Relaxed structures from a DFT study of AlMe2(OiPr) adsorbed on Si0.5Ge0.5(100), with OH on each dimer's Si and H on its Ge, on alternate sides of the row

They can include metastable forms and reference structures, such as a clean host or a free molecule. Learned potentials proposed many of the starting structures, and made any amorphous part.

A slab (AlC5Ge28H37O5Si28), relaxed in r2SCAN+rVV10 with the first 32 atoms held:
104
Lattice="11.0667 0 0 0 11.0667 0 0 0 35" pbc="T T F"
H 3.598 0.842 5.015
H 9.121 0.841 5.006
H 4.704 1.916 5.021
H 10.257 1.954 5.036
H 0.807 3.582 5.037
H 6.372 3.599 5.017
H 1.93 4.685 5.029
H 7.483 4.721 5.046
H 9.133 6.326 5.044
H 3.584 6.371 5
H 4.724 7.489 5.036
H 10.237 7.505 5.044
H 0.831 9.102 5.049
H 6.342 9.119 5.042
H 1.928 10.234 5.017
H 7.467 10.225 5.018
Ge 2.767 0 5.959
Ge 8.3 0 5.959
Si 0 2.767 5.959
Ge 5.533 2.767 5.959
Ge 2.767 5.533 5.959
Si 8.3 5.533 5.959
Si 0 8.3 5.959
Si 5.533 8.3 5.959
Si 1.383 1.383 7.343
Ge 6.917 1.383 7.343
Si 4.15 4.15 7.343
Ge 9.683 4.15 7.343
Si 1.383 6.917 7.343
Si 6.917 6.917 7.343
Ge 4.15 9.683 7.343
Ge 9.683 9.683 7.343
Si 2.723 2.808 8.674
Si 0.045 5.518 8.705
Ge 5.542 5.528 8.719
Ge 2.758 8.273 8.74
Si 8.253 8.31 8.692
Si 5.546 11.05 8.716
Ge 0 0.039 8.76
Ge 8.337 2.736 8.785
Ge 4.113 1.383 9.987
Ge 9.655 6.905 9.994
Si 1.363 4.13 10.129
Si 6.941 4.156 10.06
Si 1.401 9.697 10.054
Si 9.72 1.395 10.226
Ge 4.175 6.918 10.213
Ge 6.902 9.676 10.177
Ge 5.53 2.78 11.361
Si 8.274 5.542 11.37
Ge 11.054 8.329 11.37
Si 2.754 11.063 11.36
Ge 8.33 0.018 11.647
Si 0.042 2.756 11.571
Ge 2.746 5.484 11.594
Si 5.524 8.316 11.643
Si 1.46 1.297 12.827
Ge 9.64 4.221 12.842
Si 4.066 9.791 12.839
Ge 4.21 4.059 12.938
Si 6.976 6.848 12.853
Ge 1.314 6.977 12.906
Si 9.784 9.624 12.928
Ge 6.809 1.477 12.958
H 7.212 9.877 14.002
Ge 3.294 2.134 14.134
Si 6.015 5.097 14.12
Si 10.582 6 14.114
Ge 8.852 7.729 14.096
Ge 2.264 8.873 14.114
Si 0.523 10.598 14.104
Si 5.141 0.291 14.238
Ge 7.768 3.367 14.164
O 6.482 9.966 14.625
H 2.688 2.699 15.438
H 8.183 3.028 15.609
O 5.498 5.485 15.645
H 8.481 8.076 15.556
H 2.66 8.534 15.567
O 10.93 5.489 15.652
O 0.266 10.961 15.703
O 5.158 0.134 16.017
H 10.487 0.28 15.956
H 0.513 6.004 16.137
H 5.877 6.25 16.09
H 5.169 2.804 16.294
H 8.395 0.754 16.428
Al 6.578 10.017 16.426
H 3.404 1.052 16.573
H 5.045 7.988 16.808
C 4.396 0.91 17.001
H 9.013 10.299 17.116
C 8.152 10.976 17.085
C 5.084 2.238 17.222
H 6.739 7.602 17.211
C 5.957 8.368 17.28
H 6.087 2.086 17.628
H 4.51 2.845 17.924
H 8.045 0.316 18.095
H 3.806 10.19 18.065
C 4.271 0.088 18.265
H 5.743 8.477 18.347
H 5.244 10.992 18.737
H 3.647 0.631 18.976

A slab (AlC5Ge28H37O5Si28), relaxed in r2SCAN+rVV10 with the first 32 atoms held:
104
Lattice="11.0667 0 0 0 11.0667 0 0 0 35" pbc="T T F"
H 3.598 0.842 5.015
H 9.121 0.841 5.006
H 4.704 1.916 5.021
H 10.257 1.954 5.036
H 0.807 3.582 5.037
H 6.372 3.599 5.017
H 1.93 4.685 5.029
H 7.483 4.721 5.046
H 9.133 6.326 5.044
H 3.584 6.371 5
H 4.724 7.489 5.036
H 10.237 7.505 5.044
H 0.831 9.102 5.049
H 6.342 9.119 5.042
H 1.928 10.234 5.017
H 7.467 10.225 5.018
Ge 2.767 0 5.959
Ge 8.3 0 5.959
Si 0 2.767 5.959
Ge 5.533 2.767 5.959
Ge 2.767 5.533 5.959
Si 8.3 5.533 5.959
Si 0 8.3 5.959
Si 5.533 8.3 5.959
Si 1.383 1.383 7.343
Ge 6.917 1.383 7.343
Si 4.15 4.15 7.343
Ge 9.683 4.15 7.343
Si 1.383 6.917 7.343
Si 6.917 6.917 7.343
Ge 4.15 9.683 7.343
Ge 9.683 9.683 7.343
Si 2.724 2.809 8.675
Si 0.05 5.517 8.701
Ge 5.537 5.528 8.723
Ge 2.753 8.274 8.74
Si 8.257 8.307 8.688
Si 5.546 11.053 8.714
Ge 0.001 0.041 8.763
Ge 8.332 2.737 8.786
Ge 4.116 1.389 9.992
Ge 9.669 6.908 9.985
Si 1.367 4.133 10.131
Si 6.936 4.157 10.066
Si 1.398 9.693 10.06
Si 9.713 1.395 10.225
Ge 4.162 6.915 10.217
Ge 6.905 9.675 10.165
Ge 5.537 2.772 11.386
Si 8.299 5.535 11.351
Ge 11.053 8.323 11.381
Si 2.774 11.046 11.357
Si 0.033 2.768 11.562
Ge 2.721 5.502 11.617
Si 5.532 8.312 11.624
Ge 8.335 11.065 11.638
Si 1.44 1.282 12.791
Si 7 6.856 12.806
Si 4.085 9.762 12.846
Ge 9.661 4.246 12.855
Si 9.761 9.61 12.921
Ge 6.826 1.425 12.958
Ge 4.197 4.075 12.962
Ge 1.29 6.986 12.952
Si 6.091 5.072 14.04
Si 4.988 0.431 14.141
Ge 3.236 2.149 14.124
Ge 7.805 3.32 14.147
Ge 8.791 7.774 14.124
Ge 2.257 8.893 14.13
Si 0.482 10.608 14.079
Si 10.532 6.052 14.18
H 2.631 5.121 15.525
H 8.329 8.133 15.547
H 2.767 2.471 15.553
H 8.181 3.031 15.607
O 5.686 5.62 15.623
H 2.652 8.562 15.578
O 11.057 11.06 15.594
O 10.816 5.664 15.749
O 5.316 10.964 15.669
H 0.668 5.531 16.032
H 6.248 6.307 16.012
H 0.606 0.506 16.125
H 5.458 2.659 16.118
H 5.513 0.582 16.322
C 2.775 5.27 16.602
H 2.515 6.307 16.842
H 4.793 8.092 16.828
C 5.271 3.006 17.143
H 2.087 4.604 17.134
Al 4.651 4.878 17.102
H 4.542 2.328 17.595
H 6.393 8.258 17.59
H 6.212 2.915 17.694
C 5.314 8.25 17.777
H 5.032 9.241 18.138
O 5.358 5.897 18.295
C 4.97 7.161 18.786
H 3.88 7.177 18.949
H 6.741 7.4 19.981
C 5.658 7.401 20.119
H 5.361 8.36 20.55
H 5.404 6.609 20.823

A slab (AlC5Ge28H37O5Si28), relaxed in r2SCAN+rVV10 with the first 32 atoms held:
104
Lattice="11.0667 0 0 0 11.0667 0 0 0 35" pbc="T T F"
H 3.598 0.842 5.015
H 9.121 0.841 5.006
H 4.704 1.916 5.021
H 10.257 1.954 5.036
H 0.807 3.582 5.037
H 6.372 3.599 5.017
H 1.93 4.685 5.029
H 7.483 4.721 5.046
H 9.133 6.326 5.044
H 3.584 6.371 5
H 4.724 7.489 5.036
H 10.237 7.505 5.044
H 0.831 9.102 5.049
H 6.342 9.119 5.042
H 1.928 10.234 5.017
H 7.467 10.225 5.018
Ge 2.767 0 5.959
Ge 8.3 0 5.959
Si 0 2.767 5.959
Ge 5.533 2.767 5.959
Ge 2.767 5.533 5.959
Si 8.3 5.533 5.959
Si 0 8.3 5.959
Si 5.533 8.3 5.959
Si 1.383 1.383 7.343
Ge 6.917 1.383 7.343
Si 4.15 4.15 7.343
Ge 9.683 4.15 7.343
Si 1.383 6.917 7.343
Si 6.917 6.917 7.343
Ge 4.15 9.683 7.343
Ge 9.683 9.683 7.343
Si 2.723 2.81 8.674
Si 0.047 5.519 8.703
Ge 5.538 5.528 8.723
Ge 2.753 8.274 8.741
Si 8.258 8.306 8.69
Si 5.55 11.051 8.713
Ge 0 0.04 8.763
Ge 8.332 2.736 8.785
Ge 4.124 1.393 9.983
Ge 9.663 6.906 9.994
Si 1.366 4.136 10.13
Si 6.935 4.152 10.064
Si 1.397 9.694 10.062
Si 9.714 1.393 10.226
Ge 4.162 6.915 10.215
Ge 6.908 9.673 10.166
Si 2.786 11.049 11.345
Ge 5.535 2.773 11.386
Si 8.287 5.53 11.357
Ge 11.054 8.323 11.388
Ge 8.333 0.002 11.644
Si 0.029 2.771 11.562
Ge 2.726 5.495 11.615
Si 5.537 8.306 11.622
Si 1.47 1.306 12.779
Si 6.976 6.832 12.813
Si 4.103 9.777 12.832
Ge 9.637 4.224 12.861
Si 9.754 9.609 12.934
Ge 6.828 1.434 12.963
Ge 4.209 4.082 12.959
Ge 1.287 6.973 12.95
Si 0.541 10.593 14.003
Ge 3.254 2.167 14.143
Si 6.041 5.094 14.121
Ge 8.781 7.75 14.103
Ge 2.293 8.872 14.112
Si 4.997 0.445 14.154
Ge 7.769 3.338 14.168
Si 10.522 6.02 14.16
H 8.312 8.088 15.527
H 8.178 10.711 15.506
O 0.152 0.086 15.587
H 2.782 2.494 15.572
H 8.179 3.013 15.614
O 5.553 5.551 15.635
H 2.663 8.581 15.572
O 5.293 0.007 15.71
O 10.831 5.494 15.693
H 0.734 0.765 15.963
H 6.214 11.032 16.011
H 11.013 8.22 16.124
H 6.159 6.087 16.155
H 11.018 6.182 16.345
C 8.317 10.831 16.588
H 10.509 2.629 16.788
H 8.044 0.79 16.856
C 10.811 8.567 17.146
H 7.634 10.142 17.098
Al 10.193 10.438 17.084
H 10.076 7.89 17.59
H 0.991 2.729 17.66
H 0.679 8.479 17.708
C 10.969 2.758 17.772
H 10.694 3.755 18.123
O 10.904 0.402 18.263
C 10.519 1.672 18.741
H 9.42 1.721 18.824
H 1.136 1.845 20.067
C 0.046 1.877 20.125
H 10.813 2.84 20.545
H 10.783 1.085 20.797

A slab (AlC5Ge28H37O5Si28), relaxed in r2SCAN+rVV10 with the first 32 atoms held:
104
Lattice="11.0667 0 0 0 11.0667 0 0 0 35" pbc="T T F"
H 3.598 0.842 5.015
H 9.121 0.841 5.006
H 4.704 1.916 5.021
H 10.257 1.954 5.036
H 0.807 3.582 5.037
H 6.372 3.599 5.017
H 1.93 4.685 5.029
H 7.483 4.721 5.046
H 9.133 6.326 5.044
H 3.584 6.371 5
H 4.724 7.489 5.036
H 10.237 7.505 5.044
H 0.831 9.102 5.049
H 6.342 9.119 5.042
H 1.928 10.234 5.017
H 7.467 10.225 5.018
Ge 2.767 0 5.959
Ge 8.3 0 5.959
Si 0 2.767 5.959
Ge 5.533 2.767 5.959
Ge 2.767 5.533 5.959
Si 8.3 5.533 5.959
Si 0 8.3 5.959
Si 5.533 8.3 5.959
Si 1.383 1.383 7.343
Ge 6.917 1.383 7.343
Si 4.15 4.15 7.343
Ge 9.683 4.15 7.343
Si 1.383 6.917 7.343
Si 6.917 6.917 7.343
Ge 4.15 9.683 7.343
Ge 9.683 9.683 7.343
Si 2.724 2.809 8.675
Si 0.05 5.516 8.701
Ge 5.538 5.528 8.723
Ge 2.754 8.274 8.74
Si 8.257 8.307 8.688
Si 5.546 11.053 8.714
Ge 0 0.041 8.763
Ge 8.332 2.737 8.786
Ge 4.116 1.389 9.99
Ge 9.669 6.908 9.985
Si 1.365 4.132 10.131
Si 6.937 4.157 10.068
Si 1.398 9.692 10.059
Si 9.713 1.396 10.225
Ge 4.162 6.914 10.216
Ge 6.906 9.676 10.165
Ge 5.538 2.77 11.385
Si 8.3 5.535 11.354
Ge 11.054 8.322 11.381
Si 2.773 11.047 11.355
Ge 8.335 -0.001 11.639
Si 0.032 2.768 11.565
Ge 2.719 5.501 11.617
Si 5.532 8.312 11.622
Si 1.44 1.28 12.793
Si 7 6.858 12.807
Si 4.083 9.762 12.84
Ge 9.661 4.248 12.861
Si 9.764 9.61 12.918
Ge 6.824 1.425 12.961
Ge 4.196 4.072 12.958
Ge 1.29 6.986 12.954
Si 6.083 5.077 14.039
Si 4.987 0.425 14.141
Ge 3.236 2.147 14.124
Ge 7.8 3.323 14.149
Ge 8.793 7.777 14.123
Ge 2.262 8.89 14.131
Si 0.485 10.604 14.08
Si 10.534 6.054 14.187
H 8.329 8.152 15.54
H 2.767 2.475 15.552
H 8.179 3.031 15.608
H 2.642 5.13 15.582
O 5.656 5.629 15.614
H 2.667 8.557 15.575
O 11.057 11.055 15.595
O 5.313 10.945 15.664
O 10.821 5.666 15.757
H 0.673 5.544 16.044
H 6.185 6.348 15.994
H 0.623 0.46 16.144
H 5.457 2.639 16.089
H 5.502 0.557 16.324
C 2.799 5.258 16.661
H 2.56 6.292 16.927
C 5.288 2.97 17.122
Al 4.675 4.853 17.114
H 2.109 4.59 17.188
H 7.834 5.209 17.427
H 4.55 2.294 17.566
H 6.233 2.843 17.658
H 7.762 6.962 17.735
C 7.776 5.974 18.209
O 5.363 5.914 18.283
H 8.691 5.905 18.8
C 6.529 5.796 19.069
H 6.567 4.792 19.524
H 6.447 7.831 19.756
C 6.475 6.826 20.184
H 5.574 6.687 20.783
H 7.346 6.748 20.837

A slab (AlC5Ge28H37O5Si28), relaxed in r2SCAN+rVV10 with the first 32 atoms held:
104
Lattice="11.0667 0 0 0 11.0667 0 0 0 35" pbc="T T F"
H 3.598 0.842 5.015
H 9.121 0.841 5.006
H 4.704 1.916 5.021
H 10.257 1.954 5.036
H 0.807 3.582 5.037
H 6.372 3.599 5.017
H 1.93 4.685 5.029
H 7.483 4.721 5.046
H 9.133 6.326 5.044
H 3.584 6.371 5
H 4.724 7.489 5.036
H 10.237 7.505 5.044
H 0.831 9.102 5.049
H 6.342 9.119 5.042
H 1.928 10.234 5.017
H 7.467 10.225 5.018
Ge 2.767 0 5.959
Ge 8.3 0 5.959
Si 0 2.767 5.959
Ge 5.533 2.767 5.959
Ge 2.767 5.533 5.959
Si 8.3 5.533 5.959
Si 0 8.3 5.959
Si 5.533 8.3 5.959
Si 1.383 1.383 7.343
Ge 6.917 1.383 7.343
Si 4.15 4.15 7.343
Ge 9.683 4.15 7.343
Si 1.383 6.917 7.343
Si 6.917 6.917 7.343
Ge 4.15 9.683 7.343
Ge 9.683 9.683 7.343
Si 2.725 2.806 8.672
Si 0.044 5.519 8.701
Ge 5.537 5.537 8.725
Ge 2.761 8.273 8.737
Si 8.252 8.307 8.691
Si 5.547 11.05 8.717
Ge 0.005 0.036 8.765
Ge 8.329 2.737 8.782
Ge 4.117 1.386 9.992
Ge 9.658 6.906 9.991
Si 1.369 4.134 10.119
Si 6.938 4.162 10.059
Si 1.412 9.688 10.059
Si 9.7 1.383 10.217
Ge 4.176 6.938 10.227
Ge 6.895 9.667 10.176
Ge 5.529 2.788 11.371
Si 8.277 5.541 11.364
Ge 11.056 8.326 11.368
Si 2.788 11.038 11.368
Si 0.026 2.756 11.53
Ge 2.741 5.5 11.589
Ge 8.325 11.05 11.646
Si 5.54 8.325 11.68
Si 1.415 1.267 12.756
Ge 9.654 4.216 12.821
Ge 6.82 1.448 12.946
Ge 4.236 4.124 12.943
Si 6.994 6.838 12.866
Ge 1.317 6.986 12.911
Si 9.77 9.597 12.924
Si 4.09 9.8 12.923
Ge 3.16 2.243 14.053
Ge 7.792 3.333 14.137
Si 10.59 6 14.105
Ge 8.857 7.717 14.104
Ge 2.231 8.89 14.136
Si 0.472 10.614 14.089
Si 4.955 0.568 14.181
Si 6.084 5.089 14.168
H 5.98 8.856 14.883
H 7.874 10.639 15.004
H 2.54 2.605 15.41
O 11.056 0.004 15.606
H 8.214 2.999 15.582
O 0.003 5.575 15.632
H 8.508 8.013 15.566
H 2.571 8.523 15.59
O 5.787 5.535 15.719
O 5.327 0.375 15.857
C 5.797 9.017 15.949
C 7.667 10.748 16.072
H 0.675 0.293 16.221
H 10.426 5.119 16.181
H 4.739 8.86 16.156
H 5.529 4.749 16.259
H 7.883 0.708 16.365
H 3.928 3.539 16.352
C 6.242 10.382 16.4
H 6.36 8.253 16.486
O 4.787 3.201 16.621
H 8.353 10.09 16.605
H 2.628 0.227 16.665
Al 4.703 1.575 17.307
C 2.878 0.838 17.542
H 6.09 10.464 17.476
H 2.107 1.608 17.651
H 2.801 0.18 18.413
H 7.05 1.588 18.446
C 6.01 1.463 18.764
H 5.965 0.555 19.373
H 5.801 2.298 19.442

The free adsorbate (AlC5H13O), relaxed in r2SCAN+rVV10:
20
AlC5H13O
Al 0.706 -1.113 -0.357
C 0.708 -3.009 -0.775
H 1.339 -3.228 -1.641
H -0.293 -3.39 -0.987
H 1.118 -3.597 0.052
C 2.334 -0.106 0.017
H 3.223 -0.74 0.015
H 2.29 0.393 0.99
H 2.495 0.684 -0.722
C -0.532 2.032 -0.433
C -1.438 0.861 -0.085
C -1.892 0.915 1.365
O -0.817 -0.378 -0.339
H -1.061 2.98 -0.312
H -0.194 1.961 -1.469
H 0.345 2.046 0.217
H -2.328 0.908 -0.728
H -2.528 0.06 1.595
H -1.024 0.89 2.03
H -2.452 1.83 1.568

A slab (Ge28H24O4Si28), relaxed in r2SCAN+rVV10 with the first 32 atoms held:
84
Lattice="11.0667 0 0 0 11.0667 0 0 0 28" pbc="T T F"
H 3.598 0.842 5.015
H 9.121 0.841 5.006
H 4.704 1.916 5.021
H 10.257 1.954 5.036
H 0.807 3.582 5.037
H 6.372 3.599 5.017
H 1.93 4.685 5.029
H 7.483 4.721 5.046
H 9.133 6.326 5.044
H 3.584 6.371 5
H 4.724 7.489 5.036
H 10.237 7.505 5.044
H 0.831 9.102 5.049
H 6.342 9.119 5.042
H 1.928 10.234 5.017
H 7.467 10.225 5.018
Ge 2.767 0 5.959
Ge 8.3 0 5.959
Si 0 2.767 5.959
Ge 5.533 2.767 5.959
Ge 2.767 5.533 5.959
Si 8.3 5.533 5.959
Si 0 8.3 5.959
Si 5.533 8.3 5.959
Si 1.383 1.383 7.343
Ge 6.917 1.383 7.343
Si 4.15 4.15 7.343
Ge 9.683 4.15 7.343
Si 1.383 6.917 7.343
Si 6.917 6.917 7.343
Ge 4.15 9.683 7.343
Ge 9.683 9.683 7.343
Si 2.723 2.809 8.674
Si 0.046 5.518 8.703
Ge 5.536 5.53 8.721
Ge 2.755 8.276 8.742
Si 8.257 8.305 8.689
Si 5.547 11.05 8.714
Ge 0.002 0.04 8.761
Ge 8.334 2.738 8.787
Ge 4.115 1.387 9.987
Ge 9.662 6.905 9.992
Si 1.362 4.132 10.129
Si 6.938 4.161 10.063
Si 1.399 9.696 10.061
Si 9.72 1.394 10.224
Ge 4.165 6.916 10.218
Ge 6.904 9.669 10.166
Ge 5.535 2.776 11.371
Si 8.28 5.544 11.364
Ge 11.055 8.324 11.377
Si 2.772 11.054 11.361
Si 0.035 2.765 11.57
Ge 2.724 5.493 11.608
Si 5.537 8.305 11.635
Ge 8.345 11.057 11.629
Si 1.45 1.29 12.814
Si 6.988 6.85 12.844
Si 4.083 9.762 12.839
Ge 6.837 1.429 12.93
Ge 4.215 4.085 12.946
Ge 9.645 4.239 12.851
Ge 1.3 6.986 12.938
Si 9.768 9.609 12.921
Si 5.012 0.432 14.113
Ge 3.267 2.164 14.128
Ge 7.767 3.336 14.141
Si 6.048 5.101 14.116
Si 10.543 6.048 14.144
Ge 8.797 7.778 14.128
Ge 2.262 8.886 14.131
Si 0.49 10.603 14.081
H 2.841 2.499 15.575
H 8.168 2.998 15.595
O 5.695 5.645 15.643
H 8.373 8.144 15.558
H 2.663 8.544 15.574
O 5.382 10.966 15.64
O 0.004 11.051 15.605
O 11.019 5.628 15.676
H 6.082 0.364 16.104
H 0.648 0.463 16.133
H 5.039 5.151 16.141
H 10.346 5.249 16.247
